Relaxed surfaces of Ag7Al (P4/mmm)

Miller indices refer to the conventional cell with roughly a = 5.8 Å, c = 4.1 Å. A slab's termination, or an adsorbate's site, needn't be the most stable one. Unless it was free, the lattice is the bulk crystal's, which may come from another functional.

A (201) slab (28 Ag and 4 Al atoms), relaxed in RPBE:
32
Lattice="5.9189 0 0 0 10.2163 0 0 0 21.685" pbc="T T F"
Ag 0 1.687 7.167
Ag 1.522 4.182 7.217
Ag 4.397 4.182 7.217
Ag 0 6.817 7.204
Ag 1.509 9.398 7.182
Ag 4.409 9.398 7.182
Ag 2.959 6.746 7.285
Al 2.959 1.654 7.359
Ag 1.497 2.545 9.637
Ag 4.422 2.545 9.637
Ag 0 5.08 9.622
Al 2.959 5.075 9.632
Ag 0 10.195 9.622
Ag 1.502 7.619 9.669
Ag 4.417 7.619 9.669
Ag 2.959 10.167 9.657
Ag 1.497 0.777 12.048
Ag 4.422 0.777 12.048
Ag 2.959 3.371 12.028
Ag 1.502 5.92 12.016
Ag 4.417 5.92 12.016
Ag 0 3.344 12.063
Ag 0 8.459 12.063
Al 2.959 8.463 12.053
Al 2.959 1.668 14.326
Ag 2.959 6.792 14.4
Ag 0 1.635 14.518
Ag 1.509 4.14 14.503
Ag 4.409 4.14 14.503
Ag 0 6.721 14.481
Ag 1.522 9.357 14.468
Ag 4.397 9.357 14.468

A (201) slab with H2O added as an adsorbate (56 Ag, 8 Al, 2 H and 1 O atoms), relaxed in RPBE with the first 32 atoms held:
67
Lattice="5.9189 10.2163 0 -5.9189 10.2163 0 0 0 21.685" pbc="T T F"
Ag 0 1.687 5.917
Ag -4.409 9.398 5.932
Ag -1.509 9.398 5.932
Ag 1.509 9.398 5.932
Ag 4.409 9.398 5.932
Ag 0 11.903 5.917
Ag -1.522 4.182 5.967
Ag 1.522 4.182 5.967
Ag -2.959 6.746 6.035
Ag 2.959 6.746 6.035
Ag 0 6.817 5.954
Ag -1.522 14.398 5.967
Ag 1.522 14.398 5.967
Ag 0 17.034 5.954
Al -2.959 11.87 6.109
Al 2.959 11.87 6.109
Ag 0 5.08 8.372
Ag -1.502 7.619 8.419
Ag 1.502 7.619 8.419
Ag -2.959 10.167 8.407
Ag 0 10.195 8.372
Ag 2.959 10.167 8.407
Ag -4.422 12.761 8.387
Ag -1.497 12.761 8.387
Ag 1.497 12.761 8.387
Ag 4.422 12.761 8.387
Al -2.959 15.292 8.382
Ag 0 15.296 8.372
Al 2.959 15.292 8.382
Ag -1.502 17.835 8.419
Ag 1.502 17.835 8.419
Ag 0 20.411 8.372
Ag -0.003 3.335 10.819
Ag -1.501 5.903 10.772
Ag 1.502 5.9 10.766
Ag 0.001 8.446 10.82
Al 2.957 8.449 10.849
Al -2.959 8.45 10.821
Ag -4.415 10.987 10.826
Ag -1.506 10.99 10.821
Ag 1.497 10.98 10.802
Ag 4.423 10.982 10.806
Ag -2.959 13.561 10.802
Ag 0.003 13.55 10.817
Ag 2.958 13.57 10.793
Ag -1.504 16.118 10.764
Ag 1.5 16.119 10.772
Ag -0.002 18.662 10.823
Al 2.955 11.86 13.097
Ag 0 6.701 13.233
Ag -2.959 6.774 13.156
Ag 2.958 6.77 13.161
Ag -4.399 9.338 13.217
Ag -1.518 9.342 13.213
Ag 1.514 9.341 13.234
Ag 4.397 9.341 13.229
Ag -1.507 14.339 13.244
Ag -0.002 16.917 13.232
Ag -0.004 1.616 13.274
Ag -1.508 4.12 13.261
Ag 1.508 4.121 13.251
Ag 0.004 11.831 13.268
Al -2.976 11.857 13.342
Ag 1.503 14.336 13.264
O -2.892 11.853 15.617
H -2.201 11.207 15.864
H -2.532 12.724 15.876

A (201) slab with H2O added as an adsorbate (56 Ag, 8 Al, 2 H and 1 O atoms), relaxed in RPBE with the first 32 atoms held:
67
Lattice="5.9189 10.2163 0 -5.9189 10.2163 0 0 0 21.685" pbc="T T F"
Ag 0 1.687 5.917
Ag -4.409 9.398 5.932
Ag -1.509 9.398 5.932
Ag 1.509 9.398 5.932
Ag 4.409 9.398 5.932
Ag 0 11.903 5.917
Ag -1.522 4.182 5.967
Ag 1.522 4.182 5.967
Ag -2.959 6.746 6.035
Ag 2.959 6.746 6.035
Ag 0 6.817 5.954
Ag -1.522 14.398 5.967
Ag 1.522 14.398 5.967
Ag 0 17.034 5.954
Al -2.959 11.87 6.109
Al 2.959 11.87 6.109
Ag 0 5.08 8.372
Ag -1.502 7.619 8.419
Ag 1.502 7.619 8.419
Ag -2.959 10.167 8.407
Ag 0 10.195 8.372
Ag 2.959 10.167 8.407
Ag -4.422 12.761 8.387
Ag -1.497 12.761 8.387
Ag 1.497 12.761 8.387
Ag 4.422 12.761 8.387
Al -2.959 15.292 8.382
Ag 0 15.296 8.372
Al 2.959 15.292 8.382
Ag -1.502 17.835 8.419
Ag 1.502 17.835 8.419
Ag 0 20.411 8.372
Ag -0.001 3.334 10.824
Ag -1.502 5.902 10.768
Ag 1.503 5.907 10.776
Al -2.958 8.45 10.841
Ag -0.002 8.447 10.823
Ag -4.421 10.984 10.809
Ag -1.497 10.983 10.81
Ag 1.498 10.984 10.805
Ag 4.422 10.985 10.806
Ag 0.001 13.55 10.826
Ag -2.959 13.572 10.787
Ag 2.96 13.572 10.793
Ag -1.502 16.124 10.78
Ag 1.502 16.119 10.769
Ag 0.001 18.663 10.827
Al 2.959 8.446 10.856
Al -2.959 11.864 13.103
Al 2.958 11.866 13.103
Ag -0.006 6.701 13.23
Ag -2.957 6.774 13.16
Ag 2.958 6.775 13.182
Ag -4.397 9.345 13.232
Ag -1.517 9.343 13.234
Ag 1.515 9.348 13.224
Ag 4.4 9.351 13.226
Ag 0.008 16.916 13.23
Ag 0 1.617 13.289
Ag -1.506 4.121 13.267
Ag 1.504 4.116 13.256
Ag 0.001 11.832 13.29
Ag -1.506 14.329 13.257
Ag 1.508 14.335 13.266
H 2.614 5.698 16.593
O 2.91 6.622 16.555
H 2.093 7.131 16.683

A (201) slab with NH3 added as an adsorbate (56 Ag, 8 Al, 3 H and 1 N atoms), relaxed in RPBE with the first 32 atoms held:
68
Lattice="5.9189 10.2163 0 -5.9189 10.2163 0 0 0 21.685" pbc="T T F"
Ag 0 1.687 5.917
Ag -4.409 9.398 5.932
Ag -1.509 9.398 5.932
Ag 1.509 9.398 5.932
Ag 4.409 9.398 5.932
Ag 0 11.903 5.917
Ag -1.522 4.182 5.967
Ag 1.522 4.182 5.967
Ag -2.959 6.746 6.035
Ag 2.959 6.746 6.035
Ag 0 6.817 5.954
Ag -1.522 14.398 5.967
Ag 1.522 14.398 5.967
Ag 0 17.034 5.954
Al -2.959 11.87 6.109
Al 2.959 11.87 6.109
Ag 0 5.08 8.372
Ag -1.502 7.619 8.419
Ag 1.502 7.619 8.419
Ag -2.959 10.167 8.407
Ag 0 10.195 8.372
Ag 2.959 10.167 8.407
Ag -4.422 12.761 8.387
Ag -1.497 12.761 8.387
Ag 1.497 12.761 8.387
Ag 4.422 12.761 8.387
Al -2.959 15.292 8.382
Ag 0 15.296 8.372
Al 2.959 15.292 8.382
Ag -1.502 17.835 8.419
Ag 1.502 17.835 8.419
Ag 0 20.411 8.372
Ag -0.004 3.336 10.814
Ag -1.501 5.905 10.772
Ag 1.503 5.901 10.764
Ag 0.003 8.447 10.819
Al -2.959 8.451 10.817
Al 2.959 8.452 10.848
Ag -4.413 10.99 10.824
Ag -1.506 10.99 10.824
Ag 1.496 10.983 10.804
Ag 4.423 10.983 10.804
Ag -2.959 13.562 10.804
Ag 0.004 13.553 10.814
Ag 2.959 13.573 10.794
Ag -1.503 16.117 10.764
Ag 1.501 16.121 10.772
Ag -0.003 18.664 10.819
Al 2.959 11.859 13.094
Ag 1.508 4.12 13.242
Ag 0.002 6.703 13.232
Ag -2.959 6.775 13.157
Ag 2.959 6.771 13.159
Ag -4.4 9.342 13.207
Ag -1.519 9.342 13.207
Ag 1.517 9.343 13.231
Ag 4.402 9.343 13.231
Ag -1.508 14.336 13.242
Ag -0.002 16.919 13.232
Ag 0.003 1.616 13.269
Ag -1.504 4.119 13.264
Ag -0.003 11.832 13.269
Ag 1.504 14.335 13.264
Al -2.959 11.848 13.46
N -2.959 11.813 15.639
H -2.959 10.851 15.99
H -3.787 12.283 16.017
H -2.132 12.283 16.017

A (201) slab with NH3 added as an adsorbate (56 Ag, 8 Al, 3 H and 1 N atoms), relaxed in RPBE with the first 32 atoms held:
68
Lattice="5.9189 10.2163 0 -5.9189 10.2163 0 0 0 21.685" pbc="T T F"
Ag 0 1.687 5.917
Ag -4.409 9.398 5.932
Ag -1.509 9.398 5.932
Ag 1.509 9.398 5.932
Ag 4.409 9.398 5.932
Ag 0 11.903 5.917
Ag -1.522 4.182 5.967
Ag 1.522 4.182 5.967
Ag -2.959 6.746 6.035
Ag 2.959 6.746 6.035
Ag 0 6.817 5.954
Ag -1.522 14.398 5.967
Ag 1.522 14.398 5.967
Ag 0 17.034 5.954
Al -2.959 11.87 6.109
Al 2.959 11.87 6.109
Ag 0 5.08 8.372
Ag -1.502 7.619 8.419
Ag 1.502 7.619 8.419
Ag -2.959 10.167 8.407
Ag 0 10.195 8.372
Ag 2.959 10.167 8.407
Ag -4.422 12.761 8.387
Ag -1.497 12.761 8.387
Ag 1.497 12.761 8.387
Ag 4.422 12.761 8.387
Al -2.959 15.292 8.382
Ag 0 15.296 8.372
Al 2.959 15.292 8.382
Ag -1.502 17.835 8.419
Ag 1.502 17.835 8.419
Ag 0 20.411 8.372
Ag -0.004 3.338 10.815
Ag -1.506 5.9 10.759
Ag 1.511 5.922 10.805
Al -2.96 8.449 10.837
Ag -0.005 8.452 10.815
Ag -4.422 10.989 10.809
Ag -1.497 10.989 10.809
Ag 1.498 10.992 10.794
Ag 4.421 10.992 10.794
Ag -2.96 13.577 10.776
Ag 0.003 13.554 10.815
Ag 2.959 13.575 10.793
Ag -1.512 16.138 10.805
Ag 1.505 16.117 10.759
Ag 0.004 18.668 10.815
Al 2.959 8.423 10.899
Al -2.96 11.857 13.102
Al 2.959 11.867 13.104
Ag 1.494 4.092 13.228
Ag -0.036 6.703 13.206
Ag -2.96 6.773 13.162
Ag -4.4 9.346 13.233
Ag -1.52 9.346 13.233
Ag 1.509 9.367 13.201
Ag 4.409 9.367 13.201
Ag -1.495 14.308 13.227
Ag 0.035 16.919 13.206
Ag -0.005 1.615 13.296
Ag -1.508 4.12 13.267
Ag 2.959 6.78 13.269
Ag 0.004 11.831 13.296
Ag 1.508 14.336 13.267
N 2.952 6.658 15.79
H 3.011 5.697 16.133
H 2.096 7.068 16.17
H 3.741 7.174 16.185

A (201) slab (56 Ag and 8 Al atoms), relaxed in RPBE with the first 32 atoms held:
64
Lattice="5.9189 10.2163 0 -5.9189 10.2163 0 0 0 21.685" pbc="T T F"
Ag 0 1.687 5.917
Ag -4.409 9.398 5.932
Ag -1.509 9.398 5.932
Ag 1.509 9.398 5.932
Ag 4.409 9.398 5.932
Ag 0 11.903 5.917
Ag -1.522 4.182 5.967
Ag 1.522 4.182 5.967
Ag -2.959 6.746 6.035
Ag 2.959 6.746 6.035
Ag 0 6.817 5.954
Ag -1.522 14.398 5.967
Ag 1.522 14.398 5.967
Ag 0 17.034 5.954
Al -2.959 11.87 6.109
Al 2.959 11.87 6.109
Ag 0 5.08 8.372
Ag -1.502 7.619 8.419
Ag 1.502 7.619 8.419
Ag -2.959 10.167 8.407
Ag 0 10.195 8.372
Ag 2.959 10.167 8.407
Ag -4.422 12.761 8.387
Ag -1.497 12.761 8.387
Ag 1.497 12.761 8.387
Ag 4.422 12.761 8.387
Al -2.959 15.292 8.382
Ag 0 15.296 8.372
Al 2.959 15.292 8.382
Ag -1.502 17.835 8.419
Ag 1.502 17.835 8.419
Ag 0 20.411 8.372
Ag 0.001 3.333 10.829
Ag -1.501 5.905 10.772
Ag 1.501 5.903 10.771
Ag 0 8.447 10.829
Al -2.959 8.452 10.848
Al 2.959 8.452 10.845
Ag -4.42 10.984 10.811
Ag -1.499 10.984 10.811
Ag 1.496 10.985 10.81
Ag 4.422 10.985 10.81
Ag -0.001 13.549 10.829
Ag -2.959 13.57 10.793
Ag 2.959 13.573 10.792
Ag -1.501 16.119 10.771
Ag 1.501 16.121 10.772
Ag 0 18.664 10.829
Al -2.959 11.862 13.102
Al 2.959 11.869 13.103
Ag 0.001 6.704 13.235
Ag -2.959 6.777 13.16
Ag 2.959 6.779 13.158
Ag -4.399 9.349 13.232
Ag -1.52 9.349 13.232
Ag 1.519 9.35 13.236
Ag 4.4 9.35 13.236
Ag -0.001 16.92 13.235
Ag 0.002 1.619 13.292
Ag -1.507 4.122 13.265
Ag 1.508 4.119 13.267
Ag -0.002 11.835 13.292
Ag -1.508 14.336 13.267
Ag 1.507 14.338 13.265
